Relaxed crystal structures

MgCdTe2 (Pna21), relaxed in r2SCAN+rVV10:
{"group": "Pna2_1", "cell": {"a": 7.931, "b": 9.149, "c": 7.497}, "sites": [["Cd", "4a", 0.0839, 0.125, 0], ["Mg", "4a", 0.0833, 0.6247, -0.0012], ["Te", "4a", 0.0854, 0.1278, 0.3774], ["Te", "4a", 0.0812, 0.6225, 0.3706]]}

Cd2Be2TeSe3 (C2), relaxed in r2SCAN+rVV10:
{"group": "I2", "cell": {"a": 5.842, "b": 5.808, "c": 10.98, "beta": 88.76}, "sites": [["Cd", "4c", 0.7412, 0.01, 0.1291], ["Be", "4c", 0.2639, 0.4844, 0.1313], ["Te", "2a", 0, 0.689, 0], ["Se", "2b", 0.5, 0.3007, 0], ["Se", "4c", 0.0577, 0.2421, 0.2504]]}

Cd2BeTe2I2 (C2), relaxed in r2SCAN+rVV10:
{"group": "I2", "cell": {"a": 6.179, "b": 12.075, "c": 6.16, "beta": 91.63}, "sites": [["Cd", "2a", 0, 0, 0], ["Cd", "2b", 0.5, 0.1988, 0], ["Be", "2a", 0, 0.4857, 0], ["Te", "4c", 0.2489, 0.1081, 0.3117], ["I", "4c", 0.7072, 0.8582, 0.2627]]}

MgCd4Be3Te8 (P-4), relaxed in r2SCAN+rVV10:
{"group": "P-4", "cell": {"a": 6.204, "c": 12.161}, "sites": [["Cd", "1a", 0, 0, 0], ["Cd", "1d", 0.5, 0.5, 0.5], ["Cd", "2g", 0, 0.5, 0.2593], ["Be", "1b", 0, 0, 0.5], ["Mg", "1c", 0.5, 0.5, 0], ["Be", "2g", 0, 0.5, 0.7388], ["Te", "4h", 0.282, 0.2296, 0.1397], ["Te", "4h", 0.7969, 0.7484, 0.6196]]}
